Relaxed structures from a DFT study of the reaction P(SiH3)3(g) → P(SiH3)2* + SiH3* (dissociative adsorption) at two bonded surface atoms (bare Ge and bare Ge) on otherwise H-covered Ge(110)

They can include metastable forms and reference structures, such as a clean host or a free molecule. Learned potentials proposed many of the starting structures, and made any amorphous part.

A slab (Ge60H31PSi3), relaxed in r2SCAN+rVV10 with the first 24 atoms held:
95
Lattice="12.0007 0 0 0 11.3144 0 0 0 27.5" pbc="T T F"
H 0 0.889 6
H 4 0.889 6
H 8.001 0.889 6
H 2 3.354 6
H 6 3.354 6
H 10.001 3.354 6
H 0 6.546 6
H 4 6.546 6
H 8.001 6.546 6
H 2 9.011 6
H 6 9.011 6
H 10.001 9.011 6
Ge 0 0 7.257
Ge 4 0 7.257
Ge 8.001 0 7.257
Ge 2 4.243 7.257
Ge 6 4.243 7.257
Ge 10.001 4.243 7.257
Ge 0 5.657 7.257
Ge 4 5.657 7.257
Ge 8.001 5.657 7.257
Ge 2 9.9 7.257
Ge 6 9.9 7.257
Ge 10.001 9.9 7.257
Ge 0.004 1.418 9.236
Ge 3.996 1.417 9.234
Ge 8 1.415 9.238
Ge 2.001 2.835 9.245
Ge 5.997 2.827 9.234
Ge 10.001 2.826 9.236
Ge -0.001 7.07 9.235
Ge 8.001 7.077 9.23
Ge 1.999 8.48 9.231
Ge 5.997 8.483 9.236
Ge 10.004 8.484 9.235
Ge 4 7.069 9.252
Ge 0.004 0.007 11.23
Ge 3.993 0.007 11.227
Ge 6 4.245 11.223
Ge 10.004 4.242 11.226
Ge 0.002 5.66 11.227
Ge 8.002 5.656 11.213
Ge 2 9.899 11.215
Ge 5.991 9.902 11.225
Ge 10.01 9.897 11.228
Ge 8.004 11.303 11.224
Ge 1.992 4.235 11.255
Ge 3.991 5.652 11.262
Ge 0.022 1.436 13.213
Ge 3.963 1.442 13.203
Ge 8.016 1.405 13.211
Ge 6.004 2.795 13.187
Ge 10.006 2.827 13.219
Ge 0.002 7.039 13.241
Ge 8.005 7.08 13.194
Ge 1.979 8.482 13.204
Ge 6.006 8.49 13.223
Ge 10.016 8.476 13.218
Ge 1.995 2.902 13.307
Ge 3.996 7.093 13.278
Ge 3.864 5.417 15.1
Ge 8.015 5.635 15.142
Ge 1.99 9.94 15.147
Ge 3.99 0.009 15.168
Ge 11.987 0.002 15.183
Ge 6.018 4.236 15.15
Ge 10.031 4.271 15.179
Ge 0.099 5.573 15.192
Ge 5.99 9.943 15.173
Ge 10.002 9.909 15.188
Ge 8.007 11.302 15.192
Ge 1.925 3.928 15.578
H 3.988 0.882 16.44
H 8.007 0.884 16.447
H 6.039 3.339 16.408
H 9.97 3.367 16.429
H 8.005 6.549 16.385
H 11.969 6.519 16.413
H 1.999 9.014 16.383
H 5.954 9.047 16.43
H 10.004 9.02 16.45
H 11.996 0.878 16.452
P 4.1 6.198 17.489
H 4.015 3.126 18.006
H 6.754 7.748 18.049
H 1.394 7.54 18.162
H 6.864 5.337 18.503
H 3.342 9.008 18.529
Si 6.052 6.57 18.595
Si 2.786 7.641 18.647
Si 3.511 4.343 18.672
H 2.048 4.343 18.883
H 4.187 4.516 19.987
H 5.665 6.821 20.006
H 2.868 7.187 20.059

A slab (Ge60H31PSi3), relaxed in r2SCAN+rVV10 with the first 24 atoms held:
95
Lattice="12.0007 0 0 0 11.3144 0 0 0 27.5" pbc="T T F"
H 0 0.889 6
H 4 0.889 6
H 8.001 0.889 6
H 2 3.354 6
H 6 3.354 6
H 10.001 3.354 6
H 0 6.546 6
H 4 6.546 6
H 8.001 6.546 6
H 2 9.011 6
H 6 9.011 6
H 10.001 9.011 6
Ge 0 0 7.257
Ge 4 0 7.257
Ge 8.001 0 7.257
Ge 2 4.243 7.257
Ge 6 4.243 7.257
Ge 10.001 4.243 7.257
Ge 0 5.657 7.257
Ge 4 5.657 7.257
Ge 8.001 5.657 7.257
Ge 2 9.9 7.257
Ge 6 9.9 7.257
Ge 10.001 9.9 7.257
Ge 3.999 1.419 9.228
Ge 7.993 1.413 9.239
Ge 11.998 1.415 9.236
Ge 5.997 2.832 9.238
Ge 9.996 2.824 9.232
Ge -0.001 7.074 9.233
Ge 3.995 7.065 9.246
Ge 7.996 7.073 9.235
Ge 2 8.483 9.235
Ge 5.994 8.481 9.235
Ge 9.997 8.485 9.238
Ge 1.996 2.829 9.25
Ge 7.985 -0.001 11.234
Ge 5.99 4.245 11.229
Ge 9.993 4.248 11.212
Ge 7.991 5.659 11.226
Ge 11.998 5.658 11.224
Ge 2 9.893 11.229
Ge 5.99 9.884 11.234
Ge 9.991 9.903 11.23
Ge 0 11.308 11.223
Ge 3.997 11.309 11.206
Ge 2.003 4.249 11.256
Ge 3.998 5.67 11.26
Ge 4.017 1.419 13.183
Ge 7.975 1.429 13.22
Ge 11.982 1.413 13.214
Ge 9.987 2.827 13.193
Ge 5.988 2.867 13.242
Ge 0.001 7.096 13.198
Ge 7.986 7.06 13.229
Ge 5.968 8.45 13.219
Ge 2.026 8.476 13.222
Ge 9.98 8.479 13.217
Ge 1.998 2.802 13.264
Ge 3.982 6.994 13.323
Ge 2.136 4.443 15.112
Ge 4.019 11.292 15.132
Ge 5.88 4.325 15.203
Ge 9.984 4.26 15.153
Ge 7.959 5.615 15.193
Ge 11.994 5.646 15.163
Ge 1.998 9.93 15.186
Ge 6.006 9.896 15.178
Ge 9.981 9.908 15.189
Ge 7.99 11.303 15.185
Ge 11.979 11.292 15.175
Ge 4.046 5.966 15.602
H 4.07 0.939 16.343
H 11.953 0.897 16.419
H 10.003 3.329 16.384
H 5.998 3.364 16.416
H 8.02 6.527 16.438
H 11.998 6.564 16.405
H 7.986 0.868 16.453
H 5.987 9.033 16.455
H 9.985 9.023 16.452
H 2.009 9.058 16.459
P 1.924 3.406 17.46
H 2.053 0.277 17.733
H 11.266 4.868 18.131
H 4.597 4.677 18.362
Si 2.515 1.458 18.484
H 11.17 2.437 18.455
Si 11.979 3.666 18.607
H 3.977 1.464 18.706
Si 3.192 4.718 18.812
H 2.625 6.083 18.846
H 1.818 1.515 19.796
H 0.368 3.843 20.027
H 3.083 4.097 20.159

A slab (Ge60H31PSi3), relaxed in r2SCAN+rVV10 with the first 24 atoms held:
95
Lattice="12.0007 0 0 0 11.3144 0 0 0 27.5" pbc="T T F"
H 0 0.889 6
H 4 0.889 6
H 8.001 0.889 6
H 2 3.354 6
H 6 3.354 6
H 10.001 3.354 6
H 0 6.546 6
H 4 6.546 6
H 8.001 6.546 6
H 2 9.011 6
H 6 9.011 6
H 10.001 9.011 6
Ge 0 0 7.257
Ge 4 0 7.257
Ge 8.001 0 7.257
Ge 2 4.243 7.257
Ge 6 4.243 7.257
Ge 10.001 4.243 7.257
Ge 0 5.657 7.257
Ge 4 5.657 7.257
Ge 8.001 5.657 7.257
Ge 2 9.9 7.257
Ge 6 9.9 7.257
Ge 10.001 9.9 7.257
Ge 4.005 1.414 9.236
Ge 7.994 1.412 9.24
Ge 11.999 1.414 9.238
Ge 2 2.819 9.23
Ge 6 2.831 9.235
Ge 9.997 2.825 9.236
Ge 0.002 7.078 9.23
Ge 4.001 7.071 9.244
Ge 8.001 7.074 9.237
Ge 2.004 8.485 9.236
Ge 6 8.484 9.237
Ge 10.001 8.488 9.238
Ge 0.01 0.002 11.233
Ge 5.998 4.244 11.224
Ge 9.997 4.247 11.22
Ge 2.009 4.258 11.209
Ge 7.996 5.663 11.23
Ge 11.999 5.661 11.217
Ge 2.009 9.897 11.23
Ge 5.993 9.879 11.242
Ge 10 9.911 11.227
Ge 4.006 11.312 11.227
Ge 7.99 11.313 11.237
Ge 4.007 5.671 11.255
Ge 4.032 1.415 13.217
Ge 7.989 1.425 13.224
Ge 11.998 1.424 13.229
Ge 2.021 2.813 13.208
Ge 9.998 2.829 13.208
Ge 6.005 2.863 13.232
Ge 7.994 7.068 13.232
Ge 11.995 7.105 13.187
Ge 2.022 8.477 13.219
Ge 5.971 8.454 13.24
Ge 9.98 8.498 13.217
Ge 3.973 6.993 13.325
Ge 2.19 4.567 14.908
Ge 5.922 4.317 15.187
Ge 10.006 4.261 15.171
Ge 7.988 5.623 15.191
Ge 0.008 5.653 15.153
Ge 2.005 9.909 15.19
Ge 6 9.907 15.198
Ge 9.995 9.922 15.193
Ge 0.006 11.294 15.19
Ge 4.003 11.298 15.19
Ge 7.994 11.305 15.193
Ge 4.085 5.951 15.64
H 0.009 0.874 16.45
H 3.997 0.891 16.44
H 6.058 3.35 16.387
H 10.029 3.364 16.425
H 8.029 6.533 16.437
H 0.041 6.563 16.396
H 10.003 9.026 16.446
H 7.992 0.879 16.453
H 1.998 3.245 16.459
H 2.003 9.022 16.45
H 6.001 9.033 16.467
H 0.064 3.059 17.89
Si 1.528 3.287 17.915
H 4.742 4.004 18.298
H 2.228 2.154 18.574
P 1.99 5.309 18.73
Si 4.085 4.778 19.378
H 4.834 6.03 19.636
H 4.069 3.954 20.616
H 11.554 5.189 20.584
Si 0.996 4.867 20.706
H 1.139 3.451 21.134
H 1.617 5.74 21.732
